Relaxed structures from a DFT study of a neutral C atom on Ge's site in clean Ge(111)-2×2 with adatoms

They can include metastable forms and reference structures, such as a clean host or a free molecule. Learned potentials proposed many of the starting structures, and made any amorphous part.

A slab (CGe122H12), relaxed in r2SCAN+rVV10 with the first 36 atoms held:
135
Lattice="13.8573 0 0 6.9286 12.0007 0 0 0 30" pbc="T T F"
H 4.619 0 6
H 11.548 0 6
H 1.155 2 6
H 8.083 2 6
H 4.619 4 6
H 11.548 4 6
H 8.083 6 6
H 15.012 6 6
H 4.619 8.001 6
H 11.548 8.001 6
H 8.083 10.001 6
H 15.012 10.001 6
Ge 4.619 0 7.54
Ge 11.548 0 7.54
Ge 1.155 2 7.54
Ge 8.083 2 7.54
Ge 4.619 4 7.54
Ge 11.548 4 7.54
Ge 8.083 6 7.54
Ge 15.012 6 7.54
Ge 4.619 8.001 7.54
Ge 11.548 8.001 7.54
Ge 8.083 10.001 7.54
Ge 15.012 10.001 7.54
Ge 0 0 8.357
Ge 6.929 0 8.357
Ge 3.464 2 8.357
Ge 10.393 2 8.357
Ge 6.929 4 8.357
Ge 13.857 4 8.357
Ge 3.464 6 8.357
Ge 10.393 6 8.357
Ge 6.929 8.001 8.357
Ge 13.857 8.001 8.357
Ge 10.393 10.001 8.357
Ge 17.322 10.001 8.357
Ge 13.861 0.009 10.79
Ge 3.452 1.999 10.79
Ge 10.395 2 10.802
Ge 6.933 4.01 10.786
Ge 13.874 3.993 10.798
Ge 10.386 6.002 10.79
Ge 17.32 6.003 10.802
Ge 6.932 7.996 10.79
Ge 13.862 8.009 10.79
Ge 10.387 9.991 10.811
Ge 17.306 10.012 10.798
Ge 13.861 11.99 10.79
Ge 5.773 1.998 11.542
Ge 9.229 0.013 11.649
Ge 12.707 2.002 11.624
Ge 2.326 3.999 11.649
Ge 9.241 4.001 11.612
Ge 5.774 6.003 11.613
Ge 12.707 5.999 11.559
Ge 9.229 7.985 11.649
Ge 16.166 8.005 11.624
Ge 12.701 9.996 11.625
Ge 19.628 10.003 11.559
Ge 9.235 11.997 11.624
Ge 5.773 1.999 13.959
Ge 12.707 5.998 13.984
Ge 19.627 10.003 13.983
Ge 2.302 0.002 14.079
Ge 9.217 0.017 14.12
Ge 12.713 2.005 14.079
Ge 2.335 3.991 14.12
Ge 9.232 4.008 14.061
Ge 5.784 5.999 14.062
Ge 9.219 7.967 14.12
Ge 16.165 8.012 14.079
Ge 12.708 9.996 14.08
Ge 4.636 0.027 14.835
Ge 11.561 4.029 14.847
Ge 4.638 8.025 14.848
Ge 1.158 1.998 14.939
Ge 8.023 2.042 14.884
Ge 4.688 3.968 14.884
Ge 14.989 6 14.853
Ge 11.562 7.964 14.857
Ge 8.047 9.994 14.856
Ge 15.01 10.002 14.94
Ge 18.489 11.979 14.852
Ge 8.058 5.955 14.969
Ge 4.654 0.063 17.283
Ge 11.602 4.077 17.3
Ge 14.992 5.99 17.303
Ge 11.552 7.879 17.309
Ge 18.514 8.088 17.3
Ge 7.977 9.943 17.308
Ge 18.476 11.976 17.301
Ge 1.206 2.015 17.407
Ge 7.841 2.258 17.355
Ge 4.964 3.919 17.355
Ge 14.998 10.054 17.409
Ge 7.917 5.713 17.457
Ge 10.291 2.068 17.705
Ge 3.579 5.945 17.709
Ge 10.384 9.981 17.719
C 6.923 3.987 18.062
Ge 6.914 0.087 18.239
Ge 3.545 2.031 18.238
Ge 10.298 5.933 18.245
Ge 6.917 7.884 18.244
Ge 13.857 0.009 18.269
Ge 13.878 3.997 18.26
Ge 13.866 8.006 18.272
Ge 17.308 10.018 18.262
Ge 10.479 1.98 20.083
Ge 17.231 6.079 20.083
Ge 10.399 10.037 20.112
Ge 6.856 3.89 20.177
Ge 6.843 0.172 20.723
Ge 3.649 2.021 20.72
Ge 10.558 6.014 20.734
Ge 6.849 8.153 20.733
Ge 13.783 4.162 20.761
Ge 13.768 7.88 20.782
Ge 17.492 10.026 20.763
Ge 6.854 11.872 20.779
Ge 9.242 3.927 21.075
Ge 5.692 5.973 21.062
Ge 9.284 0.112 21.263
Ge 12.601 2.022 21.303
Ge 2.376 4.101 21.263
Ge 16.224 7.935 21.311
Ge 9.296 8.109 21.254
Ge 12.599 10.032 21.282
Ge 9.306 11.938 21.283
Ge 5.892 2.212 21.766
Ge 12.688 6.008 22.009
Ge 5.784 9.995 22.009
Ge 10.257 2.082 22.656
Ge 3.599 5.926 22.654
Ge 10.393 10.012 22.709

A slab (CGe122H12), relaxed in r2SCAN+rVV10 with the first 36 atoms held:
135
Lattice="13.8573 0 0 6.9286 12.0007 0 0 0 30" pbc="T T F"
H 4.619 0 6
H 11.548 0 6
H 1.155 2 6
H 8.083 2 6
H 4.619 4 6
H 11.548 4 6
H 8.083 6 6
H 15.012 6 6
H 4.619 8.001 6
H 11.548 8.001 6
H 8.083 10.001 6
H 15.012 10.001 6
Ge 4.619 0 7.54
Ge 11.548 0 7.54
Ge 1.155 2 7.54
Ge 8.083 2 7.54
Ge 4.619 4 7.54
Ge 11.548 4 7.54
Ge 8.083 6 7.54
Ge 15.012 6 7.54
Ge 4.619 8.001 7.54
Ge 11.548 8.001 7.54
Ge 8.083 10.001 7.54
Ge 15.012 10.001 7.54
Ge 0 0 8.357
Ge 6.929 0 8.357
Ge 3.464 2 8.357
Ge 10.393 2 8.357
Ge 6.929 4 8.357
Ge 13.857 4 8.357
Ge 3.464 6 8.357
Ge 10.393 6 8.357
Ge 6.929 8.001 8.357
Ge 13.857 8.001 8.357
Ge 10.393 10.001 8.357
Ge 17.322 10.001 8.357
Ge 0.004 0.005 10.782
Ge 6.937 0.001 10.784
Ge 3.451 2.004 10.783
Ge 10.373 2.035 10.836
Ge 6.972 4.009 10.822
Ge 13.852 3.993 10.784
Ge 10.364 5.967 10.822
Ge 17.318 5.998 10.794
Ge 6.938 7.985 10.783
Ge 13.861 8.014 10.783
Ge 10.397 10.003 10.794
Ge 17.315 10 10.782
Ge 5.771 2.011 11.535
Ge 12.695 6.008 11.535
Ge 5.778 9.993 11.54
Ge 2.309 0 11.605
Ge 9.247 0.003 11.602
Ge 12.695 1.993 11.602
Ge 16.157 3.999 11.608
Ge 5.772 5.989 11.601
Ge 9.248 7.996 11.601
Ge 16.167 8.001 11.605
Ge 12.708 10.008 11.608
Ge 9.237 4.003 11.896
Ge 5.858 2.06 13.948
Ge 12.609 5.957 13.947
Ge 9.249 0.093 14.044
Ge 12.617 2.037 14.044
C 9.235 4.006 14.006
Ge 5.861 5.938 14.043
Ge 9.249 7.894 14.043
Ge 5.783 9.984 13.957
Ge 2.304 0.009 14.053
Ge 16.147 3.994 14.057
Ge 16.162 8.009 14.053
Ge 12.718 10.014 14.057
Ge 8.225 2.29 14.687
Ge 11.226 4.022 14.687
Ge 4.678 0.074 14.811
Ge 4.628 3.969 14.814
Ge 8.252 5.709 14.762
Ge 14.919 5.986 14.811
Ge 4.677 7.981 14.813
Ge 11.57 7.977 14.813
Ge 8.071 9.94 14.813
Ge 18.499 11.961 14.81
Ge 14.952 2.014 14.899
Ge 15.03 10.06 14.899
Ge 8.025 2.062 17.171
Ge 11.523 4.081 17.171
Ge 4.661 0.086 17.254
Ge 4.672 3.921 17.263
Ge 8.123 5.932 17.277
Ge 14.917 6.007 17.254
Ge 11.59 7.915 17.263
Ge 4.669 8.067 17.257
Ge 8.001 9.991 17.257
Ge 18.522 11.922 17.259
Ge 15.001 2.001 17.363
Ge 15.017 10.011 17.363
Ge 10.395 1.996 17.681
Ge 3.461 5.992 17.668
Ge 10.402 9.999 17.667
Ge 6.951 0.035 18.148
Ge 13.816 3.998 18.148
Ge 6.961 7.945 18.144
Ge 3.452 2.006 18.213
Ge 6.945 4.002 18.219
Ge 10.383 5.987 18.219
Ge 13.859 8.014 18.213
Ge 17.321 9.996 18.211
Ge 6.933 11.999 18.211
Ge 10.385 2.015 20.068
Ge 17.319 6.006 20.058
Ge 10.39 10.008 20.058
Ge 6.856 0.17 20.667
Ge 3.63 2.007 20.711
Ge 6.844 3.849 20.719
Ge 13.747 4.149 20.666
Ge 10.567 5.999 20.719
Ge 13.769 7.861 20.71
Ge 6.863 8.114 20.663
Ge 17.492 10 20.709
Ge 6.844 11.853 20.709
Ge 9.296 0.094 21.218
Ge 12.593 1.998 21.218
Ge 9.289 3.912 21.247
Ge 16.201 4.092 21.197
Ge 5.664 5.99 21.22
Ge 16.216 7.912 21.228
Ge 9.303 8.091 21.22
Ge 12.606 10.018 21.196
Ge 9.29 11.914 21.229
Ge 5.795 9.965 21.928
Ge 5.777 1.989 21.964
Ge 12.711 5.993 21.963
Ge 17.304 5.995 22.65
Ge 10.407 10.012 22.65
Ge 10.396 1.995 22.662

A slab (CGe122H12), relaxed in r2SCAN+rVV10 with the first 36 atoms held:
135
Lattice="13.8573 0 0 6.9286 12.0007 0 0 0 30" pbc="T T F"
H 4.619 0 6
H 11.548 0 6
H 1.155 2 6
H 8.083 2 6
H 4.619 4 6
H 11.548 4 6
H 8.083 6 6
H 15.012 6 6
H 4.619 8.001 6
H 11.548 8.001 6
H 8.083 10.001 6
H 15.012 10.001 6
Ge 4.619 0 7.54
Ge 11.548 0 7.54
Ge 1.155 2 7.54
Ge 8.083 2 7.54
Ge 4.619 4 7.54
Ge 11.548 4 7.54
Ge 8.083 6 7.54
Ge 15.012 6 7.54
Ge 4.619 8.001 7.54
Ge 11.548 8.001 7.54
Ge 8.083 10.001 7.54
Ge 15.012 10.001 7.54
Ge 0 0 8.357
Ge 6.929 0 8.357
Ge 3.464 2 8.357
Ge 10.393 2 8.357
Ge 6.929 4 8.357
Ge 13.857 4 8.357
Ge 3.464 6 8.357
Ge 10.393 6 8.357
Ge 6.929 8.001 8.357
Ge 13.857 8.001 8.357
Ge 10.393 10.001 8.357
Ge 17.322 10.001 8.357
Ge 6.91 0.033 10.823
Ge 13.859 0.011 10.781
Ge 3.502 2.001 10.823
Ge 10.383 2.001 10.795
Ge 6.91 3.968 10.823
Ge 13.859 3.99 10.781
Ge 3.469 5.993 10.795
Ge 10.382 6.005 10.781
Ge 6.937 7.994 10.781
Ge 13.865 8.008 10.781
Ge 10.397 10.009 10.795
Ge 17.311 9.997 10.781
Ge 12.703 6 11.538
Ge 5.774 10 11.538
Ge 2.308 0.014 11.597
Ge 12.696 2 11.606
Ge 2.308 3.986 11.598
Ge 9.227 4.009 11.597
Ge 5.787 5.995 11.598
Ge 9.242 8.006 11.606
Ge 16.17 7.994 11.605
Ge 12.716 10.005 11.598
Ge 16.156 11.992 11.598
Ge 5.774 2 11.86
C 5.773 2.001 13.944
Ge 9.14 0.029 14.038
Ge 2.383 0.069 14.038
Ge 2.383 3.931 14.038
Ge 9.142 3.971 14.038
Ge 5.797 5.902 14.038
Ge 12.703 6.001 13.956
Ge 5.773 10 13.956
Ge 12.726 10.1 14.038
Ge 12.698 2.001 14.053
Ge 9.24 8.005 14.053
Ge 16.169 7.996 14.052
Ge 4.798 0.307 14.689
Ge 7.728 1.999 14.689
Ge 4.797 3.691 14.689
Ge 11.506 4.015 14.807
Ge 15.022 5.955 14.807
Ge 4.654 7.969 14.807
Ge 11.583 8.031 14.806
Ge 8.092 10.044 14.807
Ge 18.433 11.986 14.806
Ge 15.005 1.999 14.9
Ge 8.088 6.006 14.9
Ge 15.017 9.993 14.9
Ge 4.697 0.137 17.171
Ge 7.926 2.001 17.171
Ge 4.697 3.865 17.17
Ge 11.578 4.073 17.252
Ge 14.933 5.992 17.253
Ge 11.595 7.938 17.252
Ge 4.666 8.064 17.252
Ge 8.005 10.011 17.252
Ge 18.507 11.929 17.252
Ge 1.162 2.001 17.368
Ge 8.08 5.995 17.368
Ge 15.008 10.007 17.368
Ge 10.345 1.999 17.613
Ge 3.489 5.958 17.612
Ge 10.418 10.042 17.613
Ge 6.926 0.005 18.207
Ge 13.854 0.009 18.206
Ge 3.471 2 18.207
Ge 6.925 3.995 18.207
Ge 13.854 3.99 18.205
Ge 10.386 6.008 18.206
Ge 6.939 7.998 18.205
Ge 13.867 8.002 18.206
Ge 17.315 9.993 18.206
Ge 10.368 2.014 20.018
Ge 3.466 5.998 20.018
Ge 10.394 10.029 20.019
Ge 6.839 0.155 20.701
Ge 3.637 2.009 20.702
Ge 6.835 3.855 20.702
Ge 13.765 4.148 20.703
Ge 10.561 6.014 20.703
Ge 13.771 7.856 20.703
Ge 6.847 8.154 20.703
Ge 17.49 10.003 20.703
Ge 20.691 11.862 20.703
Ge 9.284 0.094 21.206
Ge 12.571 2.004 21.191
Ge 9.281 3.92 21.21
Ge 16.218 4.092 21.206
Ge 5.669 6.002 21.206
Ge 16.226 7.898 21.193
Ge 9.301 8.117 21.191
Ge 12.598 10.008 21.207
Ge 9.287 11.924 21.211
Ge 5.772 2.003 21.972
Ge 12.701 6.003 21.964
Ge 19.63 10.003 21.964
Ge 10.369 2.004 22.622
Ge 3.473 5.986 22.623
Ge 10.402 10.024 22.623
